Relaxed structures: P2/c ZnWO4(110) on I-42d CuBS2(101)

2 cells of ZnWO4(110) on 3 of CuBS2(101), with [1-11] along [1-3-1]; the film is strained by +4.9% and +1.4% in the plane and −3.4% along its normal. The learned potential PET-MAD placed the film on the substrate, for up to three pairs of terminations. DFT then relaxed up to 6 Å on each side of the interface, with the rest of the substrate held and the rest of the film rigid, and the same atoms of each slab alone.

The interface (30 B, 30 Cu, 80 O, 60 S, 20 W and 20 Zn atoms), relaxed in r2SCAN+rVV10:
240
Lattice="7.4615 5.1469 0 -7.4615 5.1469 0 0 0 53.76" pbc="T T F"
S -5.622 5.088 6.981
S -0.648 5.088 6.981
S 4.327 5.088 6.981
Cu -2.4 3.954 7.132
Cu 2.574 3.954 7.132
Cu 0.087 9.101 7.132
Cu 0.241 1.209 7.953
Cu -2.246 6.356 7.953
Cu 2.728 6.356 7.953
S -3.783 3.138 8.502
S 1.191 3.138 8.502
S -1.296 8.284 8.502
B -5.02 4.648 8.747
B -0.045 4.648 8.747
B 4.929 4.648 8.747
S -1.505 1.075 9.319
S -3.992 6.222 9.319
S 0.982 6.222 9.319
B -2.477 2.661 9.88
B 2.497 2.661 9.88
B 0.01 7.808 9.88
S -1.253 4.126 10.19
S 3.721 4.126 10.19
S 1.234 9.273 10.19
Cu -0.012 0.695 10.961
Cu -2.5 5.842 10.961
Cu 2.475 5.842 10.961
S 1.515 2.265 11.505
S -0.973 7.412 11.505
S 4.002 7.412 11.505
Cu -4.974 3.853 12.049
Cu 0 3.853 12.049
Cu 4.974 3.853 12.049
S -3.731 5.567 12.824
S 1.244 5.567 12.824
S 6.218 5.567 12.824
B -2.487 1.881 13.138
B 2.487 1.881 13.138
B 0 7.027 13.138
S -1.506 3.468 13.682
S 3.468 3.468 13.682
S 0.981 8.615 13.682
B -2.487 5.055 14.227
B 2.487 5.055 14.227
B 0 10.202 14.227
S 1.244 1.368 14.541
S -1.244 6.515 14.541
S 3.731 6.515 14.541
Cu 0 3.083 15.315
Cu -2.487 8.229 15.315
Cu 2.487 8.229 15.315
S -3.468 4.67 15.86
S 1.506 4.67 15.86
S 6.481 4.67 15.86
Cu -4.974 6.257 16.404
Cu 0 6.257 16.404
Cu 4.974 6.257 16.404
S -1.244 2.824 17.179
S 3.731 2.824 17.179
S 1.244 7.971 17.179
B -2.487 4.284 17.493
B 2.487 4.284 17.493
B 0 9.431 17.493
S 0.981 0.725 18.037
S -1.507 5.872 18.037
S 3.468 5.872 18.037
B 0 2.312 18.582
B -2.487 7.459 18.582
B 2.487 7.459 18.582
S -3.731 3.772 18.896
S 1.244 3.772 18.896
S -1.244 8.919 18.896
Cu -4.974 5.486 19.67
Cu 0 5.486 19.67
Cu 4.974 5.486 19.67
S -0.981 1.927 20.215
S -3.468 7.074 20.215
S 1.507 7.074 20.215
Cu -2.487 3.514 20.759
Cu 2.487 3.514 20.759
Cu 0 8.661 20.759
S -6.218 5.228 21.534
S -1.244 5.228 21.534
S 3.731 5.228 21.534
B 0 1.541 21.848
B -2.487 6.688 21.848
B 2.487 6.688 21.848
S -3.994 3.128 22.392
S 0.981 3.128 22.392
S -1.506 8.275 22.392
B -4.973 4.729 22.921
B -0.007 4.718 22.931
B 4.968 4.713 22.954
S -3.722 6.169 23.25
S -1.239 1.021 23.27
S 1.238 6.175 23.256
Cu 2.526 2.749 23.971
Cu 0.005 7.9 24.039
Cu -2.496 2.736 24.078
S -5.938 4.352 24.538
S 3.979 4.337 24.598
S -0.965 4.352 24.564
Cu -2.56 5.853 25.138
Cu 0.013 0.784 25.161
Cu 2.376 5.84 25.164
S 1.288 2.522 25.813
S -1.317 7.574 25.838
S 3.631 7.55 25.856
B 4.992 3.926 26.218
B -4.908 4.021 26.161
B 0.058 3.994 26.194
B -2.227 2.05 26.648
S 5.97 5.507 26.832
S -3.946 5.487 26.859
S 0.969 5.521 26.897
B 2.484 1.969 27.239
B -0.106 7.141 27.266
S 1.094 8.705 27.316
S -1.293 3.421 27.465
S 3.806 3.394 27.697
O 1.747 1.8 28.436
O -0.472 7.195 28.678
Zn -2.391 7.489 29.446
O 2.993 8.096 29.402
W 1.239 7.904 29.627
O -0.923 1.533 29.666
Zn -2.722 2.263 29.75
W 0.645 2.305 29.799
O 0.478 4.018 30.133
O 4.058 5.599 30.214
O -3.252 5.849 30.23
O 0.594 9.374 30.304
O 1.208 6.697 30.953
O 1.403 1.613 31.263
O -2.296 3.427 31.31
O -2.284 8.497 31.254
W -3.261 5.042 31.811
W 4.175 4.96 31.845
Zn 0.508 5.024 31.874
O -4.827 4.219 32.034
O 2.581 4.175 32.058
Zn -7.047 5.045 32.068
O -1.307 5.973 32.092
O 6.077 5.971 32.148
O 3.815 6.609 32.784
O -0.074 3.184 32.876
O -3.567 6.608 32.858
O -0.003 8.291 32.887
W -1.643 7.575 33.046
Zn 2.098 2.412 33.073
W -1.693 2.474 33.071
Zn 2.058 7.557 33.066
O 4.878 4.033 33.612
O -2.617 4.072 33.635
O 1.137 5.733 33.749
O -6.318 5.759 33.77
O -1.582 1.726 34.703
O -1.582 6.873 34.703
O 2.138 3.38 34.834
O 2.138 8.527 34.834
W -6.301 5.016 35.416
W 1.16 5.016 35.416
Zn -2.491 5.073 35.37
Zn 4.97 5.073 35.37
O -0.448 4.285 35.549
O -0.448 9.432 35.549
O -4.308 6.029 35.581
O 3.154 6.029 35.581
O 0.865 1.464 36.358
O -3.001 3.208 36.388
O 4.461 3.208 36.388
O 0.865 6.611 36.358
W 2.854 2.473 36.525
W 2.854 7.62 36.525
Zn -0.957 2.417 36.573
Zn -0.956 7.564 36.573
O -5.582 4.112 37.104
O 1.88 4.112 37.104
O -1.864 5.767 37.239
O 5.598 5.767 37.239
O -4.579 6.897 38.186
O 2.882 6.897 38.186
O -0.859 3.405 38.317
O -0.859 8.551 38.317
W -1.837 5.04 38.9
W 5.625 5.04 38.9
Zn -5.488 5.097 38.854
Zn 1.973 5.097 38.854
O -3.445 4.31 39.033
O 4.017 4.31 39.033
O 0.157 0.906 39.064
O 0.157 6.053 39.064
O -2.132 1.488 39.842
O -2.132 6.635 39.842
O 1.464 3.233 39.871
O 1.464 8.38 39.871
W -0.143 2.497 40.009
W -0.143 7.644 40.009
Zn 3.508 2.442 40.057
Zn 3.508 7.589 40.057
O -1.117 4.136 40.588
O -1.117 9.283 40.588
O -4.861 5.791 40.723
O 2.601 5.791 40.723
O -0.111 1.775 41.663
O -0.111 6.922 41.663
O -3.869 3.424 41.813
O 3.593 3.424 41.813
Zn -1.053 5.118 42.35
Zn 6.409 5.118 42.35
W -4.826 5.044 42.359
W 2.636 5.044 42.359
O 1.045 4.299 42.507
O 1.045 9.446 42.507
O -2.855 6.101 42.564
O 4.606 6.101 42.564
O -1.563 3.318 43.362
O -5.145 6.597 43.401
O 2.316 6.597 43.401
O -1.563 8.464 43.362
Zn 0.481 2.381 43.518
W -3.138 2.538 43.534
Zn 0.481 7.528 43.518
W -3.138 7.685 43.534
O -4.121 4.176 44.102
O 3.341 4.176 44.102
O -0.44 0.667 44.166
O -0.44 5.814 44.166
O 0.449 3.218 45.246
O -3.147 7.003 45.181
O 4.314 7.003 45.181
O 0.449 8.365 45.246
Zn -4.313 5.548 45.499
Zn 3.149 5.548 45.499
W 0.024 4.888 45.674
W 0.024 10.035 45.674
O -5.931 5.578 46.406
O 1.531 5.578 46.406
O -1.311 4.883 46.759
O 6.151 4.883 46.759

The strained slab of P2/c ZnWO4(110) alone (80 O, 20 W and 20 Zn atoms), relaxed in r2SCAN+rVV10:
120
Lattice="7.4615 5.1469 0 -7.4615 5.1469 0 0 0 32" pbc="T T F"
O 1.763 2.558 6.832
O -0.166 7.064 7.382
O 2.857 7.886 7.374
O -0.968 2.09 7.547
Zn -2.791 2.33 8.029
W 0.647 2.653 8.123
W 1.26 7.814 8.186
Zn -1.748 6.975 8.457
O 0.484 4.371 8.593
O 4.124 5.668 8.625
O 0.661 9.418 8.583
O -3.172 5.697 8.653
O 1.343 1.73 9.568
O -2.353 3.369 9.746
O 1.492 6.897 9.7
O -2.238 8.528 9.708
W 4.213 4.991 10.238
W -3.286 5.018 10.309
Zn -6.918 5.173 10.324
O -4.873 4.25 10.431
Zn 0.555 5.096 10.367
O -1.24 6.135 10.404
O 2.63 4.207 10.458
O 6.158 6.021 10.485
O 3.893 6.586 11.249
O -0.045 3.223 11.301
O -3.56 6.617 11.261
O 0.006 8.424 11.345
Zn 2.078 2.437 11.414
W -1.641 2.461 11.445
Zn 2.129 7.565 11.531
W -1.593 7.686 11.498
O -2.567 4.138 12.021
O 4.897 4.094 12.04
O -6.296 5.785 12.176
O 1.15 5.772 12.168
O -1.561 1.758 13.112
O -1.561 6.905 13.112
O 2.16 3.412 13.243
O 2.159 8.559 13.243
W -6.28 5.048 13.825
W 1.182 5.048 13.825
Zn -2.47 5.105 13.78
Zn 4.992 5.105 13.78
O -0.426 4.318 13.958
O -4.287 6.061 13.99
O 3.175 6.061 13.99
O -0.427 9.464 13.958
O 0.886 1.496 14.768
O -2.979 3.24 14.797
O 4.482 3.24 14.797
O 0.886 6.643 14.768
W 2.875 2.505 14.935
W 2.875 7.652 14.935
Zn -0.935 2.45 14.983
Zn -0.935 7.597 14.983
O -5.561 4.144 15.514
O 1.901 4.144 15.514
O -1.842 5.799 15.649
O 5.619 5.799 15.649
O -4.558 6.93 16.596
O 2.904 6.93 16.596
O -0.837 3.437 16.727
O -0.837 8.584 16.727
Zn -5.466 5.13 17.263
W -1.815 5.073 17.309
Zn 1.995 5.13 17.263
W 5.646 5.073 17.309
O -3.423 4.342 17.442
O 4.038 4.342 17.442
O 0.178 0.939 17.474
O 0.178 6.086 17.474
O -2.111 1.52 18.251
O 1.485 3.265 18.281
O -2.111 6.667 18.251
O 1.485 8.412 18.281
W -0.122 2.53 18.418
W -0.122 7.677 18.418
Zn 3.53 2.474 18.466
Zn 3.53 7.621 18.466
O -1.096 4.169 18.997
O -1.096 9.316 18.997
O -4.839 5.824 19.133
O 2.623 5.824 19.133
O -0.089 1.808 20.073
O -0.089 6.954 20.073
O -3.848 3.457 20.223
O 3.614 3.457 20.223
W -4.804 5.076 20.768
W 2.658 5.076 20.768
Zn -1.031 5.15 20.759
Zn 6.43 5.15 20.759
O 1.066 4.331 20.916
O 1.066 9.478 20.916
O -2.834 6.134 20.973
O 4.628 6.134 20.973
O -1.542 3.35 21.772
O -5.124 6.629 21.811
O 2.338 6.629 21.811
O -1.542 8.497 21.772
Zn 0.502 2.413 21.927
W -3.116 2.571 21.944
Zn 0.502 7.56 21.927
W -3.116 7.717 21.944
O -4.099 4.208 22.511
O 3.362 4.208 22.511
O -0.418 0.699 22.576
O -0.418 5.846 22.576
O -3.126 7.036 23.591
O 4.336 7.036 23.591
O 0.471 3.25 23.655
O 0.471 8.397 23.655
Zn -4.291 5.58 23.909
Zn 3.171 5.58 23.909
W 0.046 4.921 24.084
W 0.046 10.068 24.084
O -5.909 5.61 24.816
O 1.552 5.61 24.816
O -1.289 4.915 25.168
O 6.172 4.915 25.168

The interface (30 B, 30 Cu, 80 O, 60 S, 20 W and 20 Zn atoms), relaxed in r2SCAN+rVV10:
240
Lattice="7.4615 5.1469 0 -7.4615 5.1469 0 0 0 53.76" pbc="T T F"
S -3.763 3.147 7.085
S 1.211 3.147 7.085
S -1.276 8.294 7.085
S -1.509 1.064 7.714
S -3.996 6.211 7.714
S 0.979 6.211 7.714
B -4.706 4.503 7.902
B 0.268 4.503 7.902
B 5.242 4.503 7.902
B -2.511 2.561 8.389
B 2.464 2.561 8.389
B -0.024 7.708 8.389
S -1.321 4.152 8.732
S 3.653 4.152 8.732
S 1.166 9.299 8.732
Cu -0.063 0.728 9.46
Cu -2.55 5.875 9.46
Cu 2.424 5.875 9.46
S 1.515 2.241 10.047
S -0.972 7.388 10.047
S 4.003 7.388 10.047
Cu -4.967 3.855 10.541
Cu 0.007 3.855 10.541
Cu 4.981 3.855 10.541
S -3.734 5.572 11.354
S 1.241 5.572 11.354
S 6.215 5.572 11.354
B -2.49 1.873 11.673
B 2.484 1.873 11.673
B -0.003 7.02 11.673
S -1.506 3.468 12.209
S 3.468 3.468 12.209
S 0.981 8.615 12.209
B -2.487 5.055 12.753
B 2.487 5.055 12.753
B 0 10.202 12.753
S 1.244 1.368 13.067
S -1.244 6.515 13.067
S 3.731 6.515 13.067
Cu 0 3.083 13.842
Cu -2.487 8.229 13.842
Cu 2.487 8.229 13.842
S -3.468 4.67 14.386
S 1.506 4.67 14.386
S 6.481 4.67 14.386
Cu -4.974 6.257 14.931
Cu 0 6.257 14.931
Cu 4.974 6.257 14.931
S -1.244 2.824 15.705
S 3.731 2.824 15.705
S 1.244 7.971 15.705
B -2.487 4.284 16.019
B 2.487 4.284 16.019
B 0 9.431 16.019
S 0.981 0.725 16.564
S -1.507 5.872 16.564
S 3.468 5.872 16.564
B 0 2.312 17.108
B -2.487 7.459 17.108
B 2.487 7.459 17.108
S -3.731 3.772 17.422
S 1.244 3.772 17.422
S -1.244 8.919 17.422
Cu -4.974 5.486 18.197
Cu 0 5.486 18.197
Cu 4.974 5.486 18.197
S -0.981 1.927 18.741
S -3.468 7.074 18.741
S 1.507 7.074 18.741
Cu -2.487 3.514 19.285
Cu 2.487 3.514 19.285
Cu 0 8.661 19.285
S -6.218 5.228 20.06
S -1.244 5.228 20.06
S 3.731 5.228 20.06
B 0 1.541 20.374
B -2.487 6.688 20.374
B 2.487 6.688 20.374
S -3.994 3.128 20.919
S 0.981 3.128 20.919
S -1.506 8.275 20.919
B -4.974 4.716 21.463
B 0 4.716 21.463
B 4.974 4.716 21.463
S -1.244 1.029 21.777
S -3.731 6.176 21.777
S 1.244 6.176 21.777
Cu -2.487 2.743 22.552
Cu 2.487 2.743 22.552
Cu 0 7.89 22.552
S -5.956 4.333 23.111
S -0.975 4.329 23.092
S 3.99 4.315 23.1
Cu 2.495 5.894 23.623
Cu -0.035 0.739 23.653
Cu -2.518 5.896 23.659
S 1.234 2.435 24.419
S -1.254 7.61 24.391
S 3.716 7.639 24.358
B -4.97 3.932 24.749
B 0.023 3.924 24.714
B 4.967 3.922 24.738
S 1.013 5.496 25.24
S -3.996 5.507 25.335
S 5.933 5.511 25.288
B -2.525 2.012 25.758
B -0.006 7.067 25.77
B 2.407 1.887 25.866
S -1.265 3.462 26.074
S 1.235 8.547 26.14
S 3.662 3.388 26.177
Cu 2.699 5.352 26.642
Cu 7.41 5.113 26.935
Cu -2.368 5.31 26.894
S 4.15 6.865 27.427
S -0.62 6.687 27.501
S 1.497 1.471 27.565
Cu -2.227 8.121 27.564
Cu -0.085 2.883 27.85
Cu 2.34 8.036 28.031
O 6.072 4.525 28.512
O -3.357 5.084 28.781
O -0.269 4.234 29.278
Zn -5.263 5.337 29.436
O 3.284 5.384 29.423
Zn 1.549 4.718 29.711
W -1.811 5.114 29.73
W 5.067 5.402 29.685
O 2.31 8.361 30.01
O -1.494 1.747 30.101
O 2.419 2.989 30.178
O -1.47 6.752 30.24
O -2.326 4.262 31.21
O 5.158 4.346 31.161
O -5.99 5.939 31.209
O 1.278 6.045 31.219
W 2.296 7.636 31.674
Zn -1.323 2.527 31.881
W 2.407 2.463 31.865
O 3.878 6.833 31.863
Zn -1.453 7.765 31.889
O 0.438 3.509 32.008
O -3.474 6.817 32.042
O 0.38 8.617 31.988
O -4.796 4.047 32.706
O 2.703 4.104 32.749
O -0.841 0.689 32.803
W -6.715 5.049 32.948
O -0.894 5.819 32.879
Zn -2.997 4.995 33.028
W 0.723 5.118 32.996
Zn 4.465 5.082 32.983
O 1.683 1.536 33.542
O 1.696 6.707 33.52
O -2.05 3.193 33.669
O -2.04 8.394 33.697
O 0.68 4.35 34.622
O 0.68 9.497 34.622
O -3.041 6.004 34.753
O 4.421 6.004 34.753
W -2.063 2.493 35.335
Zn 1.589 2.55 35.289
W -2.063 7.64 35.335
Zn 1.589 7.697 35.289
O -0.455 1.762 35.468
O -4.056 3.506 35.499
O 3.405 3.506 35.499
O -0.455 6.909 35.468
O -1.767 4.088 36.277
O 5.694 4.088 36.277
O -5.363 5.832 36.307
O 2.098 5.832 36.307
W -3.756 5.097 36.444
W 3.705 5.097 36.444
Zn 0.054 5.041 36.492
Zn 0.054 10.188 36.492
O -2.782 6.736 37.023
O 4.679 6.736 37.023
O 0.961 3.244 37.158
O 0.961 8.391 37.158
O -3.785 4.374 38.105
O 3.677 4.374 38.105
O -0.044 0.881 38.236
O -0.044 6.028 38.236
W 0.934 2.518 38.818
Zn -2.876 2.574 38.773
Zn -2.876 7.721 38.773
W 0.934 7.664 38.818
O 2.542 1.787 38.951
O -1.059 3.53 38.983
O 2.542 6.934 38.951
O -1.059 8.677 38.983
O 1.23 4.112 39.761
O -2.366 5.857 39.79
O 5.095 5.857 39.79
O 1.23 9.259 39.761
W -0.759 5.121 39.928
W 6.702 5.121 39.928
Zn -4.411 5.066 39.976
Zn 3.051 5.066 39.976
O 0.215 1.613 40.507
O 0.215 6.76 40.507
O -3.504 3.268 40.642
O 3.958 3.268 40.642
O -0.792 4.399 41.582
O -0.792 9.546 41.582
O -4.495 6.048 41.732
O 2.966 6.048 41.732
W -3.539 2.521 42.278
Zn 0.15 2.595 42.269
W -3.539 7.668 42.278
Zn 0.15 7.742 42.269
O -1.947 1.776 42.426
O -1.947 6.923 42.426
O 1.952 3.579 42.483
O 1.952 8.725 42.483
O 0.661 0.795 43.281
O -3.219 4.074 43.32
O 4.243 4.074 43.32
O 0.661 5.942 43.281
Zn -1.383 5.005 43.437
Zn 6.078 5.005 43.437
W -5.227 5.162 43.453
W 2.235 5.162 43.453
O -4.243 6.8 44.021
O 3.218 6.8 44.021
O -0.463 3.291 44.085
O -0.463 8.438 44.085
O -5.217 4.481 45.1
O 2.245 4.481 45.1
O -1.352 5.842 45.165
O 6.11 5.842 45.165
Zn -4.052 3.025 45.418
Zn 3.41 3.025 45.418
W -0.927 2.365 45.593
W -0.927 7.512 45.593
O -2.433 3.055 46.325
O -2.433 8.201 46.325
O 0.408 2.36 46.678
O 0.408 7.507 46.678

The interface (30 B, 30 Cu, 80 O, 60 S, 20 W and 20 Zn atoms), relaxed in r2SCAN+rVV10:
240
Lattice="7.4615 5.1469 0 -7.4615 5.1469 0 0 0 53.76" pbc="T T F"
S -3.763 3.147 6.657
S 1.211 3.147 6.657
S -1.276 8.294 6.657
S -1.509 1.064 7.286
S -3.996 6.211 7.286
S 0.979 6.211 7.286
B -4.706 4.503 7.473
B 0.268 4.503 7.473
B 5.242 4.503 7.473
B -2.511 2.561 7.962
B 2.464 2.561 7.962
B -0.024 7.708 7.962
S -1.321 4.152 8.304
S 3.653 4.152 8.304
S 1.166 9.299 8.304
Cu -0.063 0.728 9.032
Cu -2.55 5.875 9.032
Cu 2.424 5.875 9.032
S 1.515 2.241 9.619
S -0.972 7.388 9.619
S 4.003 7.388 9.619
Cu -4.967 3.855 10.113
Cu 0.007 3.855 10.113
Cu 4.981 3.855 10.113
S -3.734 5.572 10.926
S 1.241 5.572 10.926
S 6.215 5.572 10.926
B -2.49 1.873 11.245
B 2.484 1.873 11.245
B -0.003 7.02 11.245
S -1.506 3.468 11.781
S 3.468 3.468 11.781
S 0.981 8.615 11.781
B -2.487 5.055 12.325
B 2.487 5.055 12.325
B 0 10.202 12.325
S 1.244 1.368 12.639
S -1.244 6.515 12.639
S 3.731 6.515 12.639
Cu 0 3.083 13.414
Cu -2.487 8.229 13.414
Cu 2.487 8.229 13.414
S -3.468 4.67 13.958
S 1.506 4.67 13.958
S 6.481 4.67 13.958
Cu -4.974 6.257 14.502
Cu 0 6.257 14.502
Cu 4.974 6.257 14.502
S -1.244 2.824 15.277
S 3.731 2.824 15.277
S 1.244 7.971 15.277
B -2.487 4.284 15.591
B 2.487 4.284 15.591
B 0 9.431 15.591
S 0.981 0.725 16.136
S -1.507 5.872 16.136
S 3.468 5.872 16.136
B 0 2.312 16.68
B -2.487 7.459 16.68
B 2.487 7.459 16.68
S -3.731 3.772 16.994
S 1.244 3.772 16.994
S -1.244 8.919 16.994
Cu -4.974 5.486 17.769
Cu 0 5.486 17.769
Cu 4.974 5.486 17.769
S -0.981 1.927 18.313
S -3.468 7.074 18.313
S 1.507 7.074 18.313
Cu -2.487 3.514 18.857
Cu 2.487 3.514 18.857
Cu 0 8.661 18.857
S -6.218 5.228 19.632
S -1.244 5.228 19.632
S 3.731 5.228 19.632
B 0 1.541 19.946
B -2.487 6.688 19.946
B 2.487 6.688 19.946
S -3.994 3.128 20.491
S 0.981 3.128 20.491
S -1.506 8.275 20.491
B -4.974 4.716 21.035
B 0 4.716 21.035
B 4.974 4.716 21.035
S -1.244 1.029 21.349
S -3.731 6.176 21.349
S 1.244 6.176 21.349
Cu -2.487 2.743 22.124
Cu 2.487 2.743 22.124
Cu 0 7.89 22.124
S -5.962 4.343 22.676
S -0.986 4.337 22.663
S 3.997 4.327 22.668
Cu -0.033 0.756 23.237
Cu -2.497 5.917 23.227
Cu 2.429 5.875 23.244
S 3.692 7.612 23.91
S 1.226 2.481 23.968
S -1.214 7.617 24.005
B -4.965 3.929 24.297
B -0.019 3.942 24.304
B 4.989 3.908 24.292
S -3.974 5.509 24.876
S 0.945 5.508 24.91
S 5.93 5.512 24.865
B -2.597 1.962 25.35
B 2.439 1.943 25.39
B -0.06 7.092 25.494
S 3.73 3.388 25.669
S -1.364 3.475 25.652
S 1.273 8.569 25.749
Cu 0.202 0.189 26.202
Cu 2.71 5.288 26.169
Cu -2.425 5.312 26.56
Cu 0.001 2.617 27.02
S 4.122 6.747 27.017
S 1.778 1.528 27.148
S -0.771 6.725 27.22
Cu -4.548 3.435 27.274
Cu -2.423 8.068 27.449
O -3.416 4.531 28.439
O 4.277 4.125 28.701
O 3.006 6.476 29.689
O -4.373 6.644 29.74
W -3.462 5.069 30.124
W 4.034 5.003 30.176
O -1.773 5.739 30.349
O 2.015 4.049 30.431
O -5.446 4.056 30.35
O 5.7 5.767 30.378
Zn -7.129 5.057 30.577
Zn 0.332 5.085 30.553
O 0.703 1.753 31.085
O -3.192 3.335 31.056
O 0.701 6.925 31.07
O 4.272 3.368 31.259
W 2.422 7.534 31.313
W 2.397 2.405 31.358
Zn -1.475 2.339 31.494
Zn -1.466 7.483 31.497
O -4.176 5.897 31.995
O 3.303 5.944 32.021
O -0.497 4.102 32.072
O -0.492 9.246 32.085
O 2.257 8.207 32.992
O 2.239 3.045 33.054
O -1.462 1.315 33.182
O -1.467 6.457 33.178
Zn -4.28 4.823 33.672
Zn 3.186 4.819 33.678
W -0.494 4.823 33.77
W 6.968 4.825 33.777
O -2.465 3.817 33.909
O 5.001 3.828 33.933
O -6.366 5.602 33.864
O 1.094 5.607 33.855
O -0.167 3.238 34.697
O -3.763 6.641 34.727
O 3.698 6.641 34.727
O -0.167 8.385 34.697
W -2.156 2.229 34.864
Zn 1.654 2.284 34.912
W -2.156 7.376 34.864
Zn 1.654 7.431 34.912
O -1.182 5.737 35.443
O 6.279 5.737 35.443
O -4.901 4.082 35.578
O 2.561 4.082 35.578
O -2.185 2.951 36.525
O -2.185 8.098 36.525
O 1.556 1.297 36.656
O 1.556 6.444 36.656
W -4.927 4.808 37.238
Zn -1.276 4.751 37.193
W 2.534 4.808 37.238
Zn 6.185 4.751 37.193
O 0.541 3.795 37.403
O -3.319 5.539 37.371
O 4.142 5.539 37.371
O 0.541 8.942 37.403
O -0.767 1.469 38.21
O -4.632 3.213 38.181
O 2.83 3.213 38.181
O -0.767 6.616 38.21
W 0.841 2.204 38.348
W 0.84 7.351 38.348
Zn -2.811 2.26 38.396
Zn -2.811 7.407 38.396
O -5.647 5.712 38.926
O 1.815 5.712 38.926
O -1.904 4.057 39.062
O 5.558 4.057 39.062
O 0.812 2.927 40.009
O 0.812 8.074 40.009
O -2.908 6.42 40.14
O 4.553 6.42 40.14
Zn -5.741 4.727 40.676
Zn 1.721 4.727 40.676
W -1.931 4.784 40.722
W 5.531 4.784 40.722
O -0.323 0.367 40.855
O -3.924 3.771 40.886
O 3.538 3.771 40.886
O -0.322 5.514 40.855
O -1.625 3.189 41.654
O -5.18 6.546 41.714
O 2.281 6.546 41.714
O -1.625 8.336 41.654
W -3.6 7.337 41.811
W 3.862 7.337 41.811
Zn 0.197 2.186 41.921
Zn 0.197 7.333 41.921
O -2.636 5.695 42.395
O 4.826 5.695 42.395
O 1.115 3.924 42.568
O 1.115 9.071 42.568
O 0.079 1.045 43.54
O -3.601 2.933 43.485
O 3.86 2.933 43.485
O 0.079 6.192 43.54
Zn -2.608 4.734 44.126
Zn 4.854 4.734 44.126
W -6.556 4.635 44.236
W 0.905 4.635 44.236
O -0.929 3.689 44.472
O -4.834 5.235 44.521
O 2.628 5.235 44.521
O -0.929 8.836 44.472
Zn -4.484 7.096 44.937
Zn 2.977 7.096 44.937
O 1.301 2.944 45.194
O -2.357 6.433 45.216
O 5.104 6.433 45.216
O 1.301 8.091 45.194
W -0.67 2.017 45.551
W -0.67 7.164 45.551
O 0.299 0.482 45.903
O 0.299 5.628 45.903
O -0.888 2.674 47.093
O -0.888 7.821 47.093

The strained slab of P2/c ZnWO4(110) alone (80 O, 20 W and 20 Zn atoms), relaxed in r2SCAN+rVV10:
120
Lattice="7.4615 5.1469 0 -7.4615 5.1469 0 0 0 32" pbc="T T F"
O -3.222 4.329 6.697
O 4.239 4.328 6.698
O -4.412 6.533 7.882
O 3.05 6.532 7.882
W -3.445 4.997 8.234
W 4.017 4.996 8.234
O -5.398 4.073 8.6
O 2.063 4.072 8.6
O -1.759 5.722 8.569
O 5.702 5.722 8.569
Zn -7.075 5.069 8.842
Zn 0.387 5.069 8.842
O 0.737 1.782 9.278
O -3.175 3.319 9.323
O 4.286 3.319 9.323
O 0.737 6.929 9.278
W 2.466 2.377 9.559
W 2.466 7.524 9.559
Zn -1.487 2.282 9.666
Zn -1.486 7.429 9.666
O -0.495 4.09 10.306
O -4.175 5.971 10.256
O 3.286 5.971 10.256
O -0.495 9.237 10.306
O 2.245 3.091 11.226
O 2.245 8.238 11.226
O -1.468 1.317 11.396
O -1.468 6.464 11.396
Zn -4.286 4.821 11.876
Zn 3.176 4.821 11.875
W -0.499 4.828 11.981
W 6.962 4.828 11.981
O -2.473 3.828 12.136
O 4.989 3.828 12.136
O -6.38 5.619 12.075
O 1.082 5.619 12.075
O -0.174 3.244 12.91
O -3.771 6.647 12.939
O 3.691 6.647 12.939
O -0.174 8.391 12.91
W -2.163 2.235 13.077
Zn 1.647 2.291 13.125
W -2.163 7.382 13.077
Zn 1.647 7.438 13.125
O -1.189 5.743 13.656
O 6.272 5.743 13.656
O -4.908 4.088 13.791
O 2.554 4.088 13.791
O -2.192 2.958 14.738
O -2.192 8.105 14.738
O 1.549 1.304 14.869
O 1.549 6.451 14.869
Zn -1.283 4.758 15.406
Zn 6.178 4.758 15.406
W -4.934 4.815 15.451
W 2.527 4.815 15.451
O 0.533 3.802 15.616
O -3.326 5.545 15.584
O 4.135 5.545 15.584
O 0.533 8.949 15.616
O -0.774 1.476 16.423
O -4.639 3.22 16.394
O 2.822 3.22 16.394
O -0.774 6.622 16.423
W 0.833 2.211 16.561
Zn -2.818 2.266 16.609
Zn -2.818 7.413 16.609
W 0.833 7.358 16.561
O -5.654 5.719 17.139
O 1.807 5.719 17.139
O -1.911 4.064 17.275
O 5.551 4.064 17.275
O 0.805 2.933 18.222
O 0.805 8.08 18.222
O -2.916 6.426 18.353
O 4.546 6.426 18.353
Zn -5.748 4.733 18.889
Zn 1.714 4.733 18.889
W -1.938 4.79 18.935
W 5.524 4.79 18.935
O -0.33 0.374 19.068
O -3.931 3.777 19.099
O 3.53 3.777 19.099
O -0.33 5.521 19.068
O -1.632 3.195 19.867
O -5.187 6.553 19.927
O 2.274 6.553 19.927
O -1.632 8.342 19.867
W -3.607 7.344 20.024
W 3.855 7.344 20.024
Zn 0.19 2.193 20.134
Zn 0.19 7.34 20.134
O -2.643 5.702 20.608
O 4.819 5.702 20.608
O 1.108 3.931 20.781
O 1.108 9.078 20.781
O -3.608 2.939 21.698
O 3.853 2.939 21.698
O 0.072 1.052 21.753
O 0.072 6.199 21.753
Zn -2.615 4.74 22.339
Zn 4.846 4.74 22.339
W -6.564 4.642 22.448
W 0.898 4.642 22.448
O -0.937 3.696 22.684
O -4.841 5.241 22.734
O 2.621 5.241 22.734
O -0.936 8.843 22.684
Zn -4.491 7.102 23.15
Zn 2.97 7.102 23.15
O 1.294 2.951 23.407
O -2.365 6.439 23.429
O 5.097 6.439 23.429
O 1.294 8.098 23.407
W -0.677 2.023 23.764
W -0.677 7.17 23.764
O 0.292 0.488 24.116
O 0.292 5.635 24.116
O -0.895 2.68 25.306
O -0.895 7.827 25.306
